Relaxed structures: P63/mmc MoS2(0001) on R-3c IrF3(01-12)

6 cells of MoS2(0001) on 2 of IrF3(01-12), with [1-100] along [01-1-1]; the film is strained by +2.6% and −2.9% in the plane and +0.7% along its normal. The learned potential PET-MAD placed the film on the substrate, for up to three pairs of terminations. DFT then relaxed up to 6 Å on each side of the interface, with the rest of the substrate held and the rest of the film rigid, and the same atoms of each slab alone.

The interface (72 F, 24 Ir, 24 Mo and 48 S atoms), relaxed in r2SCAN+rVV10:
168
Lattice="0 5.3411 0 -9.7763 0 0 0 0 60.48" pbc="T T F"
F -5.815 2.572 7.612
F -0.927 2.572 7.612
F -9.07 0.537 8.602
F -4.182 0.537 8.602
F -8.251 3.2 8.624
F -3.363 3.2 8.624
Ir -4.982 2.254 9.301
Ir -0.093 2.254 9.301
Ir -7.441 4.909 9.298
Ir -2.553 4.909 9.298
F -6.625 1.306 9.93
F -1.737 1.306 9.93
F -5.761 3.982 9.934
F -0.873 3.982 9.934
F -8.951 1.972 11.115
F -4.062 1.972 11.115
F -8.204 4.66 11.114
F -3.316 4.66 11.114
F -5.678 0.012 12.274
F -0.79 0.012 12.274
F -6.536 2.683 12.278
F -1.647 2.683 12.278
Ir -4.888 1.739 12.921
Ir 0 1.739 12.921
Ir -7.327 4.412 12.916
Ir -2.439 4.412 12.916
F -8.122 0.795 13.563
F -3.234 0.795 13.563
F -8.987 3.466 13.563
F -4.099 3.466 13.563
F -5.753 1.518 14.724
F -0.865 1.518 14.724
F -6.467 4.189 14.724
F -1.579 4.189 14.724
F -8.122 2.24 15.885
F -3.234 2.24 15.885
F -8.987 4.911 15.885
F -4.099 4.911 15.885
Ir -4.888 1.301 16.521
Ir 0 1.301 16.521
Ir -7.332 3.972 16.521
Ir -2.444 3.972 16.521
F -6.543 0.362 17.157
F -1.655 0.362 17.157
F -5.678 3.032 17.157
F -0.789 3.032 17.157
F -8.911 1.084 18.318
F -4.023 1.084 18.318
F -8.197 3.755 18.318
F -3.309 3.755 18.318
F -6.543 1.807 19.479
F -1.655 1.807 19.479
F -5.678 4.477 19.479
F -0.789 4.477 19.479
Ir -4.888 0.867 20.115
Ir 0 0.867 20.115
Ir -7.332 3.538 20.115
Ir -2.444 3.538 20.115
F -8.987 2.599 20.751
F -4.099 2.599 20.751
F -8.122 5.269 20.751
F -3.234 5.269 20.751
F -5.753 0.651 21.912
F -0.865 0.651 21.912
F -6.467 3.321 21.912
F -1.579 3.321 21.912
F -8.122 1.373 23.073
F -3.234 1.373 23.073
F -8.987 4.044 23.073
F -4.099 4.044 23.073
Ir -4.894 0.433 23.716
Ir -0.004 0.427 23.718
Ir -7.339 3.098 23.708
Ir -2.447 3.109 23.715
F -5.678 2.166 24.336
F -0.789 2.164 24.344
F -6.552 4.838 24.336
F -1.661 4.84 24.338
F -8.899 0.121 25.501
F -4.022 0.269 25.513
F -8.207 2.814 25.477
F -3.281 2.994 25.528
F -1.559 0.885 26.603
F -5.609 3.599 26.592
F -6.414 0.924 26.661
F -0.728 3.594 26.681
Ir -2.348 2.573 27.307
Ir -7.228 2.655 27.272
Ir -9.69 5.33 27.33
Ir -4.786 5.271 27.333
F -3.949 1.61 28.012
F -8.817 1.672 27.993
F -3.182 4.266 28.039
F -8.042 4.369 27.972
F -1.481 1.938 28.917
F -6.307 2.525 28.949
S -9.707 0.763 31.191
S -6.436 0.757 31.198
S -3.191 0.774 31.206
S -8.078 3.44 31.191
S -4.804 3.454 31.2
S -1.56 3.47 31.21
Mo -9.706 2.573 32.743
Mo -6.444 2.568 32.74
Mo -8.074 5.236 32.747
Mo -3.184 2.576 32.756
Mo -4.815 5.241 32.764
Mo -1.559 5.25 32.764
S -9.697 0.778 34.304
S -6.451 0.775 34.304
S -3.188 0.779 34.316
S -8.074 3.439 34.297
S -4.82 3.438 34.308
S -1.552 3.445 34.31
S -9.706 2.612 37.401
S -6.447 2.612 37.401
S -3.188 2.612 37.401
S -8.076 5.283 37.401
S -4.818 5.283 37.401
S -1.559 5.283 37.401
Mo -9.706 0.816 38.958
Mo -6.447 0.816 38.958
Mo -3.188 0.816 38.958
Mo -8.076 3.486 38.958
Mo -4.817 3.486 38.958
Mo -1.559 3.486 38.958
S -9.706 2.613 40.515
S -6.447 2.613 40.515
S -3.188 2.613 40.515
S -8.076 5.283 40.515
S -4.817 5.283 40.515
S -1.559 5.283 40.515
S -9.705 0.821 43.646
S -6.447 0.821 43.646
S -3.188 0.821 43.646
S -8.076 3.491 43.646
S -4.817 3.491 43.646
S -1.558 3.491 43.646
Mo -9.705 2.618 45.203
Mo -6.446 2.618 45.203
Mo -3.188 2.618 45.203
Mo -8.076 5.289 45.203
Mo -4.817 5.289 45.203
Mo -1.558 5.289 45.203
S -9.705 0.821 46.76
S -6.447 0.821 46.76
S -3.188 0.821 46.76
S -8.076 3.492 46.76
S -4.817 3.492 46.76
S -1.558 3.492 46.76
S -9.707 2.629 49.804
S -6.448 2.629 49.804
S -3.189 2.629 49.804
S -8.078 5.3 49.804
S -4.819 5.3 49.804
S -1.56 5.3 49.804
Mo -9.707 0.83 51.361
Mo -6.449 0.83 51.361
Mo -3.19 0.83 51.361
Mo -8.078 3.501 51.361
Mo -4.819 3.501 51.361
Mo -1.56 3.501 51.361
S -9.706 2.627 52.918
S -6.447 2.627 52.918
S -3.189 2.627 52.918
S -8.077 5.298 52.918
S -4.818 5.298 52.918
S -1.559 5.298 52.918

The strained slab of P63/mmc MoS2(0001) alone (24 Mo and 48 S atoms), relaxed in r2SCAN+rVV10:
72
Lattice="0 5.3411 0 -9.7763 0 0 0 0 35.84" pbc="T T F"
S -9.716 0.79 7.082
S -6.458 0.79 7.082
S -3.199 0.79 7.082
S -8.087 3.461 7.082
S -4.828 3.462 7.082
S -1.57 3.461 7.082
Mo -9.717 2.586 8.638
Mo -6.458 2.586 8.638
Mo -3.199 2.586 8.638
Mo -8.087 5.257 8.638
Mo -4.829 5.257 8.638
Mo -1.57 5.257 8.638
S -9.717 0.79 10.194
S -6.458 0.789 10.194
S -3.199 0.789 10.194
S -8.087 3.46 10.194
S -4.828 3.46 10.194
S -1.57 3.46 10.194
S -9.717 2.58 13.242
S -6.459 2.58 13.242
S -3.2 2.58 13.242
S -8.088 5.25 13.242
S -4.829 5.25 13.242
S -1.57 5.25 13.242
Mo -9.717 0.783 14.799
Mo -6.458 0.783 14.799
Mo -3.2 0.783 14.799
Mo -8.088 3.453 14.799
Mo -4.829 3.453 14.799
Mo -1.57 3.453 14.799
S -9.717 2.58 16.356
S -6.458 2.58 16.356
S -3.2 2.58 16.356
S -8.088 5.251 16.356
S -4.829 5.251 16.356
S -1.57 5.251 16.356
S -9.717 0.788 19.486
S -6.458 0.788 19.486
S -3.199 0.788 19.486
S -8.088 3.458 19.486
S -4.829 3.458 19.486
S -1.57 3.458 19.486
Mo -9.717 2.585 21.044
Mo -6.458 2.585 21.044
Mo -3.199 2.585 21.044
Mo -8.087 5.256 21.044
Mo -4.829 5.256 21.044
Mo -1.57 5.256 21.044
S -9.717 0.788 22.601
S -6.458 0.788 22.601
S -3.199 0.788 22.601
S -8.088 3.459 22.601
S -4.829 3.459 22.601
S -1.57 3.459 22.601
S -9.719 2.596 25.645
S -6.46 2.596 25.645
S -3.201 2.596 25.645
S -8.089 5.267 25.645
S -4.83 5.267 25.645
S -1.572 5.267 25.645
Mo -9.719 0.797 27.202
Mo -6.46 0.797 27.202
Mo -3.201 0.797 27.202
Mo -8.089 3.468 27.202
Mo -4.831 3.468 27.202
Mo -1.572 3.468 27.202
S -9.718 2.595 28.759
S -6.459 2.595 28.759
S -3.2 2.595 28.759
S -8.088 5.265 28.759
S -4.83 5.265 28.759
S -1.571 5.265 28.759
